Relaxed surfaces of CsLa5Ni12Ge12 (P2/c)

Miller indices refer to the conventional cell with roughly a = 32.0 Å, b = 4.2 Å, c = 8.4 Å, beta = 99.3°. A slab's termination, or an adsorbate's site, needn't be the most stable one. Unless it was free, the lattice is the bulk crystal's, which may come from another functional.

A (30-2) slab (6 Cs, 72 Ge, 30 La and 72 Ni atoms), relaxed in r2SCAN:
180
Lattice="4.2058 0 0 0 64.9517 0 0 0 30.427" pbc="T T F"
Ge 2.17 45.76 8.186
Ni 0.07 46.485 8.802
Ge 4.152 40.364 8.934
Ge 0.079 7.977 9.138
La 2.132 48.962 9.212
Ge 2.414 35.301 9.482
Ni 2.048 41.083 9.551
Ge 1.793 2.864 9.666
La 0.023 43.647 9.742
Ni 2.183 8.707 9.777
Ge 0.282 27.78 9.781
Ge 2.138 52.246 9.897
Ge 3.898 60.242 9.965
La 4.205 11.116 10.124
Ni 0.043 51.225 10.05
Ni 0.304 35.739 10.204
Ni 3.903 3.292 10.393
Ge 2.009 22.427 10.527
Ni 2.4 28.376 10.478
La 2.085 38.351 10.451
Ni 2.176 46.037 10.51
Cs 0.119 32.005 10.631
Ge 2.127 54.938 10.606
La 2.119 5.91 10.673
Ge 4.197 14.342 10.71
Ni 1.782 60.802 10.672
Cs 4.119 64.487 10.836
Ni 2.092 13.319 10.917
Ge 0.056 47.061 10.993
Ni 4.106 23.247 11.123
La 2.207 25.754 11.172
Ni 4.143 40.771 11.239
Ge 0.006 17.055 11.286
Ni 0.031 55.759 11.271
La 1.982 58.175 11.36
Ni 0.115 8.252 11.46
Ge 0.068 49.574 11.636
Ge 2.063 41.797 11.715
Ni 2.19 50.704 11.714
Ni 2.412 35.525 11.79
Ni 2.111 17.868 11.86
Ni 1.795 3.05 11.977
Ge 2.183 9.232 11.997
La 4.169 20.51 11.989
Ni 0.354 28.267 12.047
Ge 2.054 44.347 12.195
Ni 3.835 60.703 12.235
La 4.195 53.104 12.311
Ge 0.253 36.344 12.408
Ge 3.955 3.865 12.601
Ge 2.074 11.748 12.588
Ni 4.17 12.871 12.6
Ni 4.136 45.362 12.621
Ge 2.437 29.021 12.672
Ni 1.938 23.071 12.772
Ge 0.109 39.079 12.908
Ni 2.204 55.532 12.899
Ge 1.752 61.461 12.861
Ge 4.048 6.592 13.144
La 2.103 15.266 13.076
Ge 4.086 24.099 13.25
La 2.111 47.804 13.26
Ni 2.234 40.104 13.401
Ge 1.651 34.131 13.514
Ge 0.069 56.519 13.46
Ni 0.019 17.705 13.596
Ge 2.553 1.641 13.692
Ni 1.91 7.586 13.696
Ge 3.838 26.852 13.757
Ge 2.118 18.827 13.935
Ni 4.002 50.218 13.86
La 0.035 42.532 14.003
Ge 0.357 59.283 13.951
Ge 1.955 51.282 14.069
La 4.183 10.004 14.249
Ni 3.745 34.881 14.176
Ni 0.457 2.386 14.364
Ge 2.241 21.44 14.445
Ni 1.682 27.642 14.429
Ni 2.056 44.892 14.526
Ni 2.513 60.086 14.613
La 2.133 37.318 14.697
Ge 1.968 53.934 14.701
Ni 2.148 12.445 14.828
La 2.08 4.802 14.892
Ge 4.173 45.961 14.88
Ge 0.03 13.51 14.954
Ni 0.181 22.477 14.968
Cs 0.049 31.07 15.12
Ni 0.166 39.668 15.187
Ni 4.039 54.922 15.24
Cs 4.157 63.52 15.307
Ni 4.025 7.161 15.459
Ge 4.176 16.129 15.473
La 2.126 24.837 15.535
Ge 0.033 48.629 15.547
Ni 2.058 17.193 15.599
Ge 2.237 40.657 15.726
La 2.073 57.272 15.73
Ni 1.693 34.504 15.814
Ni 2.149 49.698 15.901
Ni 2.523 1.996 15.998
Ge 1.964 8.198 15.982
Ni 3.748 27.252 16.063
La 0.023 19.634 16.178
Ni 0.461 59.709 16.251
Ge 2.251 43.308 16.358
La 4.171 52.058 16.424
Ge 2.088 10.811 16.492
Ge 3.849 35.307 16.476
Ni 0.204 44.372 16.567
Ge 0.368 2.787 16.67
Ni 2.296 22.053 16.731
Ge 1.653 27.997 16.735
Ni 4.186 11.933 16.831
Ge 2.555 60.459 16.913
Ge 4.136 38.071 16.967
Ni 1.971 54.486 17.026
Ge 0.12 5.539 17.177
La 2.094 46.786 17.167
Ge 0.157 23.047 17.283
La 2.103 14.372 17.351
Ni 2.002 39.058 17.528
Ge 4.097 55.511 17.519
Ge 2.454 33.129 17.566
Ni 2.268 6.567 17.655
Ge 1.769 0.617 17.755
Ni 0.036 16.767 17.827
Ge 2.132 17.891 17.839
Ge 0.251 25.774 17.826
Ni 0.07 49.228 17.806
Ge 3.953 58.246 18.019
La 0.011 41.486 18.116
Ni 0.371 33.887 18.192
Ge 2.152 50.243 18.232
Ni 3.852 1.372 18.38
La 0.037 9.128 18.438
Ge 2.023 20.407 18.43
Ni 2.41 26.589 18.45
Ni 2.095 11.77 18.567
Ni 1.794 59.065 18.637
Ni 2.016 43.886 18.713
Ge 2.143 52.793 18.712
Ge 4.138 45.016 18.791
Ni 4.091 21.386 18.967
Ge 4.2 12.584 19.141
La 2.224 36.415 19.067
Ni 4.175 38.831 19.156
Ni 0.063 53.819 19.188
La 1.999 3.884 19.255
Ni 0.1 6.392 19.304
Ge 4.15 47.529 19.434
Ni 2.114 16.319 19.51
Cs 0.087 30.103 19.591
Ge 0.009 15.297 19.717
La 2.087 23.728 19.754
Ni 2.424 33.788 19.755
Ge 2.079 39.652 19.821
Cs 4.087 62.585 19.796
Ni 1.806 1.263 19.949
Ge 2.197 7.211 19.9
Ni 2.03 48.553 19.917
Ni 0.302 26.346 20.034
La 2.12 56.239 19.976
Ni 3.902 58.851 20.223
La 0.001 18.523 20.303
Ni 4.163 43.365 20.377
Ge 0.308 34.348 20.462
Ge 2.068 42.344 20.53
Ge 3.924 1.858 20.646
Ni 2.023 20.931 20.65
La 4.183 50.943 20.685
Ge 2.413 26.774 20.761
Ni 2.158 53.507 20.876
Ge 1.792 59.289 20.945
La 2.074 45.628 21.215
Ge 4.127 21.662 21.289
Ge 0.054 54.226 21.493
Ni 4.136 48.105 21.625
Ge 2.036 48.83 22.241

A (110) slab (6 Cs, 72 Ge, 30 La and 72 Ni atoms), relaxed in r2SCAN with the first 66 atoms held:
180
Lattice="8.3536 0 0 3.1775 31.9106 0 0 0 28.9103" pbc="T T F"
Ni 7.734 27.321 12.318
Ni 3.797 2.372 12.423
La 3.677 14.846 12.377
La 7.854 14.847 12.364
Cs 5.266 30.803 12.359
Cs 9.443 30.8 12.382
Ni 9.813 17.307 12.582
Ge 1.679 3.32 12.653
Ni 5.636 17.276 12.809
Ge 7.743 18.418 12.751
Ge 3.566 18.393 12.936
Ge 7.821 21.095 13.109
Ni 7.974 2.265 13.23
Ge 1.789 6.138 13.222
Ni 5.755 22.231 13.21
Ge 5.856 3.24 13.255
Ge 3.644 21.071 13.29
Ge 5.966 6.109 13.442
Ni 8.072 7.233 13.356
Ni 9.931 22.194 13.49
Ni 3.895 7.201 13.599
La 7.685 24.592 13.644
Ni 5.288 27.139 13.638
La 3.508 24.586 13.688
Ge 3.137 28.035 13.73
La 1.661 9.666 13.797
La 5.838 9.665 13.809
Ni 7.798 12.125 14.001
Ge 5.727 13.229 14.196
Ni 3.621 12.091 14.255
Ge 4.218 1.207 14.406
Ge 1.551 13.208 14.355
Ni 9.465 27.043 14.359
Ge 7.314 27.932 14.504
Ni 2.066 2.096 14.551
Ge 1.627 15.931 14.555
Ge 5.804 15.909 14.714
Ni 7.91 17.048 14.655
Ni 3.733 17.014 14.91
La 5.693 19.474 15.101
La 9.87 19.473 15.113
Ge 8.394 1.104 15.18
La 8.023 4.553 15.222
Ni 6.243 2 15.272
La 3.846 4.547 15.266
Ni 7.636 21.938 15.311
Ni 1.6 6.945 15.42
Ge 5.566 23.03 15.468
Ge 7.887 8.068 15.62
Ni 3.459 21.906 15.554
Ni 5.776 6.908 15.7
Ge 9.742 23.001 15.688
Ge 5.676 25.899 15.655
Ni 3.557 26.874 15.68
Ge 3.71 8.044 15.801
Ge 7.965 10.746 15.974
Ni 5.895 11.863 16.101
Ge 3.788 10.721 16.159
Ni 1.718 11.832 16.328
Ge 9.852 25.819 16.257
La 3.677 14.291 16.546
La 7.854 14.293 16.533
Ni 7.734 26.766 16.488
Cs 5.266 30.249 16.528
Ni 3.797 1.818 16.592
Cs 9.443 30.246 16.551
Cs 4.848 31.62 8.084
La 3.734 15.729 8.402
Ni 3.695 3.381 8.537
Ge 1.574 4.25 8.539
Ge 3.646 18.966 8.624
Ge 7.826 18.972 8.617
Ge 5.918 3.691 8.878
Ni 9.926 17.998 8.908
Ge 7.803 21.709 8.924
Ge 1.662 6.847 9.019
Ni 5.737 18.021 8.978
Ge 3.603 21.722 8.982
Ge 5.843 6.919 9.136
Ni 8.074 3.112 9.249
Ni 5.705 22.641 9.405
La 3.56 24.958 9.383
La 7.783 25.015 9.425
Ge 3.034 28.144 9.357
Ni 7.937 7.797 9.506
Ni 9.87 22.641 9.522
Ni 3.735 7.743 9.632
Ni 5.177 27.395 9.556
La 1.678 10.249 9.675
La 5.802 10.28 9.684
Ge 1.649 13.681 9.905
Ge 5.788 13.748 9.881
Ge 7.296 28.119 10.034
Ge 4.211 1.873 10.166
Ni 3.73 12.699 10.246
Ni 7.893 12.748 10.204
Ni 9.449 27.415 10.218
Ni 2.039 2.78 10.356
Ge 9.902 16.314 10.473
Ni 7.875 17.556 10.481
Ge 5.797 16.411 10.62
Ni 3.647 17.534 10.638
La 3.826 5.163 10.939
La 9.909 20.039 10.88
La 5.672 20.066 10.877
Ge 8.418 1.719 11.021
La 7.928 5.195 10.969
Ni 6.241 2.577 11.083
Ni 7.686 22.523 11.154
Ni 1.616 7.586 11.286
Ni 3.549 22.508 11.284
Ge 5.627 23.709 11.428
Ni 5.814 7.54 11.474
Ge 5.688 26.348 11.533
Ni 3.521 27.296 11.498
Ge 7.897 8.713 11.574
Ge 9.794 23.598 11.595
Ge 3.724 8.661 11.708
Ge 7.928 11.228 11.897
Ni 5.865 12.411 11.874
Ge 3.753 11.284 12.035
Ni 1.638 12.412 12.008
Ge 9.841 26.343 12.136
Ge 1.69 2.796 16.774
Ni 9.893 16.727 16.903
Ge 7.778 17.855 16.875
Ni 5.666 16.728 17.036
Ge 3.603 17.91 17.014
Ge 7.807 20.478 17.202
Ge 1.737 5.541 17.315
Ge 3.634 20.426 17.337
Ni 8.01 1.843 17.413
Ge 5.843 2.791 17.378
Ni 5.717 21.599 17.436
Ge 5.904 5.43 17.482
Ni 7.982 6.631 17.626
Ni 9.915 21.553 17.624
Ni 3.845 6.615 17.757
Ni 5.29 26.562 17.827
La 3.603 23.944 17.941
Ge 3.113 27.42 17.889
La 1.622 9.1 18.03
La 5.859 9.073 18.034
La 7.705 23.976 17.972
Ni 7.884 11.605 18.272
Ge 5.734 12.727 18.29
Ni 3.657 11.583 18.429
Ge 1.629 12.825 18.437
Ni 9.492 26.359 18.554
Ni 2.082 1.723 18.692
Ni 3.639 16.391 18.707
Ni 7.801 16.44 18.664
Ge 7.32 27.266 18.744
Ge 4.235 1.02 18.876
Ge 5.743 15.39 19.029
Ge 9.882 15.458 19.005
La 5.729 18.859 19.227
La 9.854 18.89 19.236
Ni 7.796 21.396 19.279
Ni 6.354 1.744 19.354
Ni 1.661 6.498 19.388
Ni 3.594 21.341 19.404
La 3.748 4.124 19.485
La 7.971 4.181 19.528
Ni 5.826 6.498 19.505
Ge 0.143 0.995 19.553
Ni 3.457 26.027 19.661
Ge 5.688 22.22 19.775
Ge 7.928 7.417 19.928
Ni 5.794 11.118 19.933
Ge 9.869 22.292 19.892
Ge 3.728 7.43 19.986
Ni 1.605 11.141 20.003
Ge 5.613 25.448 20.032
Ge 3.705 10.167 20.294
Ge 7.886 10.173 20.287
Ge 9.957 24.889 20.371
Ni 7.836 25.758 20.374
La 7.797 13.41 20.509
Cs 9.861 29.43 20.827

A (001) slab (4 Cs, 48 Ge, 20 La and 48 Ni atoms), relaxed in r2SCAN:
120
Lattice="4.2058 0 0 0 32.0529 0 0 0 32.5009" pbc="T T F"
Ge 0.078 15.238 8.137
Ge 1.445 29.803 8.326
Ni 3.548 29.017 8.494
La 2.178 26.703 8.558
Ni 2.185 14.42 8.682
La 0.026 11.946 8.806
Ge 2.183 23.423 8.951
Ge 0.04 8.617 9.054
Ni 0.095 24.432 9.248
Ge 0.069 5.895 9.321
Ge 2.134 20.584 9.336
Ni 2.153 9.619 9.368
Cs 4.07 0.957 9.753
Ni 2.181 5.114 9.845
La 2.118 17.132 9.844
Ni 0.032 19.742 9.891
Ni 0.112 14.635 10.399
Ge 0.193 28.527 10.544
Ni 2.301 29.593 10.62
Ge 2.183 13.583 10.798
Ni 2.247 24.785 10.886
Ni 0.097 9.911 11.034
Ge 0.117 25.918 11.017
Ge 2.175 11.012 11.191
La 0.004 22.283 11.216
La 2.083 7.464 11.313
Ni 0.051 4.954 11.532
Ni 2.134 19.798 11.563
Ge 2.148 3.912 11.763
Ge 0.018 18.738 11.968
Ge 4.097 16.131 12.224
Ni 0.369 29.956 12.358
Ni 1.962 15.073 12.627
Ge 2.454 30.887 12.574
La 2.092 27.467 12.841
La 4.186 12.592 12.986
Ge 1.999 23.939 13.117
Ni 4.072 25.054 13.221
Ge 4.055 9.015 13.253
Ni 1.926 10.115 13.398
Ge 2.06 21.241 13.49
Ni 1.733 5.141 13.634
Ge 3.906 6.117 13.662
Ni 4.155 20.192 13.868
Cs 0.083 1.708 14.142
La 2.082 17.739 14.174
Ni 4.071 15.316 14.449
Ge 3.902 29.344 14.54
Ge 1.998 14.269 14.846
Ni 1.745 30.334 14.772
Ni 1.922 25.347 15.018
Ge 4.063 26.453 15.105
Ni 4.022 10.387 15.169
Ge 1.966 11.539 15.258
La 0.007 22.887 15.444
La 2.078 7.969 15.55
Ge 2.465 4.583 15.731
Ni 1.998 20.453 15.707
Ni 0.359 5.541 15.981
Ge 4.135 19.399 16.093
Ge 0.071 16.701 16.408
Ni 3.846 30.558 16.52
Ni 2.208 15.647 16.794
Ge 1.741 31.517 16.77
La 2.128 28.131 16.951
La 4.198 13.212 17.057
Ge 2.24 24.561 17.243
Ni 0.184 25.713 17.332
Ge 0.142 9.647 17.396
Ni 2.284 10.753 17.483
Ni 2.46 5.766 17.728
Ge 2.208 21.831 17.655
Ge 0.304 6.755 17.961
Ni 0.135 20.784 18.052
La 2.124 18.361 18.327
Cs 4.123 2.339 18.359
Ni 0.051 15.908 18.633
Ge 0.299 29.983 18.839
Ni 2.473 30.959 18.866
Ge 2.146 14.859 19.011
Ni 2.28 25.985 19.103
Ge 0.151 27.084 19.248
Ni 0.134 11.045 19.28
Ge 2.207 12.161 19.384
La 0.02 23.507 19.514
La 2.114 8.633 19.66
Ge 1.751 5.213 19.927
Ni 2.244 21.027 19.874
Ni 3.837 6.144 20.143
Ge 0.109 19.969 20.277
Ge 4.188 17.362 20.532
Ge 2.057 0.135 20.738
Ni 2.072 16.302 20.938
Ni 4.155 31.146 20.969
La 2.123 28.636 21.188
La 4.201 13.817 21.285
Ge 2.031 25.087 21.31
Ge 4.089 10.182 21.484
Ni 4.108 26.189 21.467
Ni 1.959 11.315 21.615
Ge 2.023 22.517 21.703
Ni 1.905 6.507 21.88
Ge 4.013 7.573 21.957
Ni 4.094 21.464 22.102
Ni 4.174 16.358 22.61
Cs 0.136 3.09 22.748
La 2.087 18.967 22.657
Ni 2.025 30.986 22.656
Ni 2.053 26.481 23.133
Ge 2.072 15.515 23.165
Ge 4.136 30.205 23.179
Ni 4.111 11.668 23.253
Ge 4.166 27.483 23.447
Ge 2.023 12.677 23.55
La 4.18 24.154 23.695
Ni 2.021 21.68 23.819
La 2.028 9.397 23.942
Ni 0.658 7.083 24.007
Ge 2.761 6.297 24.175
Ge 4.128 20.862 24.364

A (010) slab (6 Cs, 72 Ge, 30 La and 72 Ni atoms), relaxed in r2SCAN with the first 64 atoms held:
180
Lattice="8.3536 0 0 3.1775 31.6322 0 0 0 28.9975" pbc="T T F"
Ge 4.218 2.564 12.396
Ni 2.066 3.464 12.423
Ni 5.288 28.168 12.423
Ge 3.137 29.068 12.396
Ni 1.6 8.385 12.645
Ni 5.755 23.247 12.645
Ge 7.887 9.525 12.695
Ge 7.965 12.226 12.693
Ni 5.895 13.35 12.672
Ni 9.813 18.282 12.672
Ge 7.743 19.406 12.693
Ge 7.821 22.107 12.695
La 3.846 5.988 12.809
La 8.023 5.988 12.764
La 3.677 15.816 12.793
La 7.854 15.816 12.78
La 3.508 25.644 12.809
La 7.685 25.644 12.764
Ni 5.776 8.385 12.928
Ge 3.71 9.525 12.878
Ge 3.788 12.226 12.88
Ni 1.718 13.35 12.901
Ni 5.636 18.282 12.901
Ge 3.566 19.406 12.88
Ge 3.644 22.107 12.878
Ni 9.931 23.247 12.928
Ni 6.243 3.464 13.15
Ni 9.465 28.168 13.15
Ge 8.394 2.564 13.177
Ge 7.314 29.068 13.177
Ni 3.797 3.458 14.482
Ni 3.557 28.175 14.482
Ge 1.679 4.428 14.586
Ge 5.676 27.205 14.586
Ge 1.789 7.296 14.779
Ni 8.072 8.399 14.767
Ni 7.798 13.333 14.761
Ge 5.727 14.454 14.809
Ge 9.981 17.179 14.809
Ni 7.91 18.299 14.761
Ni 7.636 23.233 14.767
Ge 5.566 24.337 14.779
Cs 2.088 0 14.878
Cs 6.265 0 14.901
La 1.661 10.869 14.883
La 5.838 10.869 14.895
La 5.693 20.763 14.883
La 9.87 20.763 14.895
Ge 5.966 7.296 15
Ni 3.895 8.399 15.012
Ni 3.621 13.333 15.017
Ge 1.551 14.454 14.969
Ge 5.804 17.179 14.969
Ni 3.733 18.299 15.017
Ni 3.459 23.233 15.012
Ge 9.742 24.337 15
Ge 5.856 4.428 15.193
Ge 9.852 27.205 15.193
Ni 7.974 3.458 15.296
Ni 7.734 28.175 15.296
Ge 4.218 2.564 16.602
Ni 2.066 3.464 16.628
Ni 5.288 28.168 16.628
Ge 3.137 29.068 16.602
Ge 2.976 28.48 8.045
Ni 5.12 27.758 8.332
La 8.022 6.305 8.382
Ge 7.807 19.298 8.446
La 3.548 25.366 8.448
Ni 2.068 3.946 8.451
La 3.946 6.083 8.52
Ge 3.782 9.419 8.53
Ge 7.93 9.58 8.479
Ge 7.908 12.339 8.451
Ge 3.731 12.442 8.5
Ge 3.629 19.226 8.501
Ge 3.588 22.132 8.524
Ge 7.788 22.095 8.461
La 7.76 25.414 8.487
Ge 8.265 3.178 8.646
La 3.68 15.831 8.614
La 7.856 15.809 8.606
Ge 7.242 28.542 8.682
Ni 6.192 4.102 8.832
Ni 1.663 8.537 8.802
Ni 5.83 13.35 8.794
Ni 9.887 18.298 8.801
Ni 5.691 23.092 8.816
Ni 5.884 8.52 8.945
Ni 1.623 13.3 8.893
Ni 5.734 18.347 8.895
Ni 9.853 23.109 8.937
Ni 9.394 27.884 8.982
Cs 2.022 0.025 10.089
Cs 9.413 31.629 10.177
Ni 3.774 3.73 10.305
Ni 3.489 28.012 10.286
Ge 1.653 4.654 10.526
Ge 5.633 27.044 10.45
Ni 8.036 8.412 10.554
La 1.692 10.889 10.574
La 5.809 10.925 10.583
Ni 7.819 13.394 10.575
Ni 7.887 18.239 10.567
La 5.676 20.733 10.593
La 9.891 20.704 10.599
Ni 7.676 23.228 10.553
Ge 1.761 7.219 10.674
Ni 3.858 8.394 10.72
Ni 3.69 13.358 10.742
Ge 5.748 14.577 10.708
Ge 9.957 17.057 10.709
Ni 3.66 18.28 10.734
Ni 3.529 23.222 10.696
Ge 5.61 24.439 10.675
Ge 1.585 14.479 10.832
Ge 5.768 17.156 10.832
Ge 5.957 7.259 10.863
Ge 9.782 24.362 10.858
Ge 5.875 4.387 11.007
Ge 9.814 27.162 11.044
Ni 7.67 28.114 11.035
Ni 8.027 3.513 11.054
Ge 7.892 9.585 16.825
Ge 7.934 12.202 16.831
Ge 7.778 19.435 16.833
Ge 7.81 22.052 16.831
Ni 1.626 8.437 16.9
Ni 5.829 13.339 16.94
Ni 9.88 18.295 16.939
Ni 5.721 23.197 16.921
Ge 3.713 9.618 16.977
Ge 3.755 12.151 16.987
Ge 3.598 19.482 16.989
Ge 3.642 22.011 16.972
La 3.769 6.036 17.11
La 8.034 5.991 17.119
Ni 5.787 8.461 17.112
Ni 1.685 13.322 17.09
La 7.853 15.819 17.114
Ni 5.671 18.318 17.09
Ni 9.921 23.17 17.107
La 3.607 25.585 17.107
La 7.698 25.625 17.134
La 3.678 15.819 17.168
Ge 8.381 2.525 17.41
Ni 6.206 3.536 17.374
Ni 9.507 28.056 17.377
Ge 7.337 29.003 17.449
Ni 3.46 27.895 18.533
Ni 3.892 3.626 18.611
Ni 7.947 8.422 18.767
Ni 7.885 13.371 18.777
Ni 7.822 18.269 18.779
Ni 7.798 23.23 18.772
Ni 3.783 8.472 18.925
Ni 3.681 13.391 18.89
Ni 3.671 18.253 18.896
Ni 3.596 23.193 18.901
Ge 1.675 4.183 18.96
Ge 5.616 27.398 18.996
Ge 1.691 7.562 19.146
La 1.63 10.921 19.079
La 5.847 10.866 19.083
La 5.728 20.729 19.074
La 9.864 20.791 19.08
Ge 1.584 14.345 19.218
Ge 5.796 14.274 19.168
Ge 5.769 17.3 19.222
Ge 9.911 17.37 19.171
Ge 5.689 24.116 19.153
Ge 9.871 24.214 19.247
Cs 2.504 0.331 19.327
Ni 7.8 3.651 19.334
Ge 5.875 7.515 19.293
Ni 7.843 27.728 19.272
Ge 5.81 4.96 19.362
Ge 9.956 26.836 19.386
Ge 5.744 2.539 19.659
Cs 10.01 30.564 19.942

A (210) slab (6 Cs, 72 Ge, 30 La and 72 Ni atoms), relaxed in r2SCAN with the first 64 atoms held:
180
Lattice="8.3536 0 0 3.1775 32.7315 0 0 0 28.6016" pbc="T T F"
Ni 1.6 6.519 12.255
Ni 9.931 21.889 12.282
Cs 5.266 30.573 12.257
Cs 9.443 30.567 12.28
Ni 5.776 6.446 12.528
Ge 1.627 15.541 12.541
Ge 7.887 7.607 12.596
Ge 5.804 15.5 12.696
La 7.685 24.248 12.74
Ni 3.797 1.284 12.764
Ge 3.71 7.56 12.772
Ni 7.91 16.637 12.783
La 3.508 24.237 12.783
Ni 3.733 16.571 13.031
Ge 1.679 2.195 13.113
Ni 5.288 26.775 13.059
Ge 7.965 10.218 13.288
Ge 3.137 27.652 13.265
Ge 3.788 10.17 13.468
La 5.693 18.987 13.534
La 9.87 18.984 13.545
Ni 7.974 1.075 13.551
Ni 5.895 11.31 13.556
Ge 5.856 2.039 13.7
Ni 1.718 11.251 13.778
Ni 9.465 26.588 13.762
Ge 1.789 4.917 14.036
Ge 7.314 27.451 14.019
Ni 7.636 21.403 14.056
Ge 5.966 4.86 14.25
Ni 8.072 5.987 14.309
La 3.677 13.662 14.307
La 7.854 13.665 14.295
Ni 3.459 21.34 14.293
Ge 5.566 22.467 14.351
Ni 3.895 5.924 14.545
Ge 9.742 22.41 14.565
Ge 7.395 32.607 14.582
Ni 2.066 0.739 14.84
Ni 9.813 16.077 14.824
Ge 5.676 25.288 14.902
Ni 5.636 16.018 15.045
La 1.661 8.344 15.056
La 5.838 8.341 15.067
Ge 7.743 17.157 15.133
Ni 3.557 26.252 15.051
Ge 3.566 17.109 15.314
Ge 3.218 32.407 15.337
Ni 6.243 0.552 15.542
Ge 9.852 25.132 15.488
Ni 7.798 10.757 15.571
La 8.023 3.091 15.818
Ni 3.621 10.691 15.819
Ge 7.821 19.767 15.829
Ni 7.734 26.043 15.838
La 3.846 3.079 15.861
Ge 5.727 11.827 15.905
Ge 3.644 19.72 16.006
Ge 1.551 11.786 16.06
Ni 5.755 20.881 16.074
Ni 1.6 5.438 16.319
Ni 9.931 20.808 16.347
Cs 5.266 29.492 16.322
Cs 9.443 29.486 16.344
Cs 4.847 32.013 8.043
Ge 9.917 16.812 8.506
Ge 3.757 8.711 8.647
Ge 7.904 8.721 8.59
Ge 5.702 16.839 8.568
Ni 1.66 7.793 8.769
Ni 5.833 7.752 8.843
La 3.513 25.362 8.888
La 7.861 25.408 8.929
Ni 3.696 2.726 9.04
Ge 3.128 28.518 9.019
Ge 1.538 3.472 9.084
Ni 7.814 17.565 9.078
Ni 3.622 17.567 9.177
Ni 5.273 27.745 9.172
Ge 3.714 11.404 9.312
Ge 7.895 11.384 9.258
Ge 5.913 3.015 9.428
La 5.687 20.113 9.538
La 9.911 20.079 9.556
Ge 7.393 28.42 9.604
Ni 8.04 2.319 9.713
Ni 5.804 12.223 9.85
Ni 9.533 27.686 9.783
Ni 1.619 12.179 9.928
Ge 1.668 5.875 10.009
La 3.657 14.737 10.095
La 7.834 14.769 10.071
Ge 5.691 23.492 10.089
Ge 5.869 5.924 10.206
Ge 9.863 23.365 10.154
Ni 7.959 7.057 10.277
Ni 7.758 22.453 10.312
Ni 3.737 7.037 10.395
Ni 3.627 22.465 10.45
Ge 4.198 1.028 10.465
Ni 2.023 1.868 10.768
Ni 9.838 17.195 10.821
La 1.661 9.483 10.937
Ni 5.692 17.135 10.938
Ge 5.705 26.26 10.88
La 5.811 9.497 10.95
Ni 3.562 27.26 10.976
Ge 7.768 18.305 11.211
Ge 8.404 0.746 11.305
Ge 3.595 18.215 11.341
Ni 6.216 1.587 11.466
Ge 9.859 26.231 11.477
Ni 7.834 11.923 11.562
La 3.827 4.147 11.706
La 7.945 4.152 11.747
Ni 3.696 11.849 11.694
Ni 7.722 27.136 11.699
Ge 7.835 20.773 11.836
Ge 5.76 13.021 11.982
Ge 3.648 20.766 11.98
Ni 5.752 21.941 11.968
Ge 1.59 12.925 12.077
Ge 1.588 14.403 16.525
Ni 5.779 5.386 16.634
Ge 7.883 6.561 16.621
Ge 5.771 14.306 16.62
Ge 3.696 6.555 16.766
Ni 3.809 0.191 16.903
Ni 7.835 15.478 16.907
La 3.586 23.175 16.855
La 7.704 23.18 16.896
Ni 3.697 15.404 17.04
Ge 1.672 1.097 17.124
Ni 5.316 25.74 17.136
Ge 7.936 9.113 17.261
Ge 3.127 26.581 17.297
Ge 3.763 9.022 17.39
Ni 7.97 0.067 17.625
Ge 5.827 1.067 17.722
Ni 5.839 10.192 17.663
La 5.72 17.83 17.651
La 9.87 17.844 17.665
Ni 1.693 10.132 17.781
Ni 9.508 25.459 17.834
Ge 7.333 26.299 18.137
Ni 7.904 4.862 18.152
Ni 7.794 20.29 18.206
Ni 3.773 4.874 18.289
Ni 3.572 20.27 18.324
Ge 1.668 3.962 18.447
Ge 5.662 21.404 18.396
Ge 5.84 3.835 18.512
La 3.697 12.558 18.531
La 7.874 12.591 18.507
Ge 9.863 21.452 18.593
Ni 1.559 15.148 18.674
Ni 5.727 15.104 18.752
Ni 5.175 32.373 18.819
Ni 3.492 25.008 18.888
La 1.62 7.248 19.046
Ge 7.315 31.638 18.997
La 5.844 7.214 19.063
Ge 5.618 24.312 19.173
Ge 3.636 15.943 19.344
Ge 7.817 15.924 19.289
Ni 7.909 9.76 19.425
Ni 9.435 32.314 19.429
Ni 3.717 9.762 19.524
Ge 9.993 23.855 19.517
Ni 7.836 24.601 19.561
Ge 3.227 31.541 19.583
La 3.67 1.919 19.673
La 8.018 1.965 19.714
Ni 9.871 19.535 19.833
Ni 5.698 19.575 19.759
Ge 5.829 10.489 20.033
Ge 3.627 18.606 20.012
Ge 7.774 18.617 19.955
Ge 1.614 10.515 20.096
Cs 9.862 28.046 20.559
